Relaxed point defects in BiAlO3 (R3c)

Each is one defect in a periodic cell, named by the atoms that it adds and removes. Nearby atoms may have rearranged, and its site needn't be the most stable one. Unless it was free, the lattice is the bulk crystal's, which may come from another functional.

One interstitial Li atom (Al16Bi16LiO48, charge +1), loosely relaxed in r2SCAN:
81
Lattice="-5.3726 -9.3057 0 -10.7453 0 0 -5.3726 -3.1019 -8.9046" pbc="T T T"
Bi -16.095 -12.382 -8.861
Al -18.811 -10.864 -8.113
Al -13.409 -10.834 -8.12
Al -16.13 -6.19 -8.095
Al -10.748 -6.197 -8.015
O -18.543 -9.248 -7.179
O -15.892 -4.574 -7.151
O -6.766 -2.499 -7.174
O -14.922 -11.453 -7.144
O -9.554 -11.431 -7.139
O -13.204 -9.244 -7.142
O -14.887 -7.184 -7.098
O -9.483 -7.209 -7.113
O -12.271 -6.785 -7.132
O -6.898 -6.764 -7.114
O -10.535 -4.606 -7.072
O -12.148 -2.526 -7.14
Bi -16.133 -9.415 -6.743
Bi -10.721 -9.317 -6.676
Bi -13.449 -4.652 -6.642
Bi -8.06 -4.664 -6.647
Al -13.371 -7.781 -5.913
Al -8.08 -7.743 -5.885
Al -5.384 -3.06 -5.943
Al -10.764 -3.126 -5.839
O -16.341 -10.8 -4.935
O -10.969 -10.791 -4.918
O -9.306 -8.782 -4.925
O -14.76 -8.641 -4.922
O -17.327 -8.399 -4.943
O -11.909 -8.346 -4.914
O -13.633 -6.173 -4.919
O -8.317 -6.141 -4.909
O -12.075 -4.065 -4.879
O -6.723 -3.955 -4.943
O -14.702 -3.715 -4.878
O -9.281 -3.696 -4.867
Bi -15.932 -6.701 -4.68
Bi -10.754 -6.204 -4.422
Bi -7.988 -1.691 -4.43
Bi -2.717 -1.59 -4.418
Li -5.384 -4.452 -3.823
Al -10.745 -9.28 -3.658
Al -16.117 -9.424 -3.626
Al -13.445 -4.658 -3.6
Al -8.062 -4.685 -3.632
O -12.213 -9.948 -2.669
O -6.89 -9.926 -2.703
O -15.894 -7.769 -2.721
O -10.495 -7.694 -2.7
O -12.161 -5.656 -2.663
O -6.762 -5.6 -2.709
O -4.158 -5.288 -2.686
O -9.569 -5.245 -2.66
O -7.835 -3.056 -2.666
O -9.472 -1.035 -2.685
O -4.104 -0.974 -2.667
O -13.231 -3.05 -2.641
Bi -13.426 -7.73 -2.204
Bi -8 -7.696 -2.225
Bi -10.739 -3.131 -2.195
Bi -5.372 -2.844 -2.028
Al -5.361 -6.122 -1.497
Al -10.734 -6.203 -1.419
Al -8.109 -1.525 -1.412
Al -2.646 -1.511 -1.403
O -13.694 -9.235 -0.464
O -8.241 -9.203 -0.479
O -11.984 -7.231 -0.459
O -6.613 -7.137 -0.493
O -14.596 -6.769 -0.486
O -9.233 -6.785 -0.456
O -9.329 -2.572 -0.452
O -11.019 -4.606 -0.437
O -5.599 -4.54 -0.433
O -3.955 -2.442 -0.384
O -11.917 -2.124 -0.447
O -6.597 -2.091 -0.396
Bi -5.397 -9.291 -0.015
Bi -8.018 -4.657 -0.011
Bi -2.699 -4.66 -0.003

One interstitial Li atom (Al16Bi16LiO48, charge -1), loosely relaxed in r2SCAN:
81
Lattice="-5.3726 -9.3057 0 -10.7453 0 0 -5.3726 -3.1019 -8.9046" pbc="T T T"
Bi -13.429 -7.812 -8.864
Al -18.771 -10.887 -8.176
Al -13.449 -10.855 -8.113
Al -10.782 -6.198 -8.127
Al -16.147 -6.207 -8.038
O -20.197 -11.703 -7.175
O -12.289 -6.815 -7.186
O -6.96 -6.793 -7.171
O -12.148 -2.597 -7.176
O -14.912 -11.542 -7.14
O -13.425 -9.266 -7.1
O -9.531 -7.318 -7.126
O -10.515 -4.663 -7.085
O -15.98 -4.632 -7.12
O -6.758 -2.479 -7.086
O -18.475 -9.327 -7.021
O -14.889 -7.142 -7.044
Bi -10.771 -9.222 -6.9
Bi -8.146 -4.586 -6.687
Bi -16.047 -9.272 -6.648
Bi -13.482 -4.586 -6.638
Al -13.416 -7.737 -5.852
Al -10.761 -3.084 -5.891
Al -8.02 -7.646 -5.843
Al -5.464 -3.191 -5.847
Bi -8.728 -10.479 -5.241
O -11.839 -8.41 -4.996
O -8.353 -6.053 -4.985
O -16.274 -10.754 -4.945
O -17.228 -8.237 -4.903
O -13.511 -6.158 -4.863
O -6.68 -4.154 -4.897
O -12.037 -3.979 -4.852
O -14.703 -3.842 -4.9
O -9.261 -3.653 -4.886
O -14.639 -8.701 -4.8
O -5.604 -1.687 -4.65
O -9.148 -8.441 -4.514
Bi -13.503 -10.843 -4.441
Bi -16.072 -6.173 -4.424
Bi -10.792 -6.2 -4.405
Li -12.282 -2.195 -3.881
Al -8.047 -4.665 -3.655
Al -16.149 -9.296 -3.626
Al -10.822 -9.265 -3.568
Al -13.433 -4.609 -3.6
O -6.871 -9.907 -2.665
O -12.354 -9.831 -2.705
O -6.792 -5.722 -2.733
O -9.537 -5.263 -2.662
O -7.796 -3.062 -2.67
O -9.511 -1.06 -2.68
O -15.868 -7.741 -2.6
O -10.65 -7.671 -2.637
O -12.138 -5.579 -2.625
O -4.166 -5.311 -2.643
O -13.263 -3.114 -2.545
O -4.246 -0.916 -2.472
Bi -8.083 -7.878 -2.301
Bi -5.334 -2.987 -2.292
Bi -13.494 -7.708 -2.235
Bi -10.625 -3.184 -2.109
Al -2.676 -1.568 -1.488
Al -10.763 -6.235 -1.383
Al -5.417 -6.197 -1.406
Al -8.047 -1.521 -1.429
O -13.703 -9.217 -0.531
O -5.666 -4.562 -0.504
O -11.89 -2.176 -0.456
O -6.507 -2.069 -0.493
O -8.217 -9.303 -0.411
O -12.041 -7.196 -0.427
O -6.668 -7.179 -0.417
O -9.305 -6.892 -0.442
O -14.658 -6.757 -0.353
O -10.929 -4.62 -0.397
O -9.274 -2.56 -0.426
O -3.902 -2.594 -0.363
Bi -2.708 -4.562 -0.064
Bi -10.7 -9.284 -0.033
Bi -0.085 -0.034 -0.005

One interstitial Li atom (Al16Bi16LiO48, atomic moments summing to 0.8 μB), loosely relaxed in r2SCAN:
81
Lattice="-5.3726 -9.3057 0 -10.7453 0 0 -5.3726 -3.1019 -8.9046" pbc="T T T"
Bi -13.427 -7.792 -8.876
Al -13.451 -10.871 -8.12
Al -18.808 -10.841 -8.122
Al -10.768 -6.183 -8.104
Al -16.137 -6.195 -8.019
O -14.946 -11.499 -7.182
O -9.497 -7.236 -7.166
O -6.908 -6.84 -7.153
O -9.544 -11.504 -7.135
O -13.251 -9.287 -7.091
O -14.859 -7.193 -7.085
O -12.245 -6.858 -7.141
O -15.918 -4.632 -7.062
O -10.527 -4.642 -7.081
O -12.18 -2.59 -7.135
O -6.811 -2.568 -7.134
O -18.585 -9.353 -6.959
Bi -10.894 -9.168 -6.805
Bi -8.123 -4.62 -6.677
Bi -16.167 -9.278 -6.648
Bi -13.482 -4.605 -6.645
Al -8.072 -7.702 -5.892
Al -10.753 -3.101 -5.908
Al -5.452 -3.137 -5.891
Al -13.477 -7.722 -5.832
Bi -8.576 -10.655 -4.97
O -16.27 -10.785 -4.945
O -10.885 -10.782 -4.94
O -17.301 -8.29 -4.887
O -11.945 -8.344 -4.916
O -13.627 -6.109 -4.891
O -8.319 -6.104 -4.948
O -6.661 -4.072 -4.854
O -14.653 -3.689 -4.904
O -9.254 -3.67 -4.911
O -14.701 -8.707 -4.838
O -9.341 -8.603 -4.81
O -12.004 -4.012 -4.819
Bi -13.552 -10.838 -4.426
Bi -10.807 -6.174 -4.424
Bi -5.397 -6.184 -4.419
Li -12.052 -2.351 -3.766
Al -8.057 -4.658 -3.651
Al -16.161 -9.285 -3.628
Al -10.82 -9.261 -3.614
Al -13.445 -4.623 -3.598
O -6.854 -9.964 -2.706
O -12.276 -9.93 -2.701
O -6.825 -5.693 -2.684
O -9.582 -5.272 -2.693
O -4.22 -5.261 -2.683
O -9.476 -0.981 -2.669
O -4.152 -0.999 -2.705
O -15.896 -7.718 -2.615
O -10.545 -7.72 -2.62
O -12.181 -5.684 -2.641
O -7.94 -3.081 -2.621
O -13.223 -3.161 -2.526
Bi -8.079 -7.829 -2.258
Bi -13.505 -7.724 -2.215
Bi -5.342 -3.034 -2.243
Bi -10.499 -3.19 -2.057
Al -2.648 -1.574 -1.522
Al -10.758 -6.249 -1.389
Al -5.399 -6.193 -1.408
Al -8.029 -1.507 -1.402
O -8.258 -9.268 -0.501
O -13.66 -9.211 -0.481
O -9.223 -6.82 -0.466
O -5.626 -4.575 -0.475
O -6.537 -2.112 -0.453
O -11.99 -7.19 -0.37
O -6.614 -7.178 -0.377
O -14.594 -6.735 -0.436
O -10.913 -4.615 -0.423
O -9.28 -2.499 -0.366
O -3.938 -2.54 -0.432
O -11.909 -2.15 -0.401
Bi -2.71 -4.533 -0.092
Bi -10.762 -9.28 -0.012
Bi -0.081 -0.038 -0.023
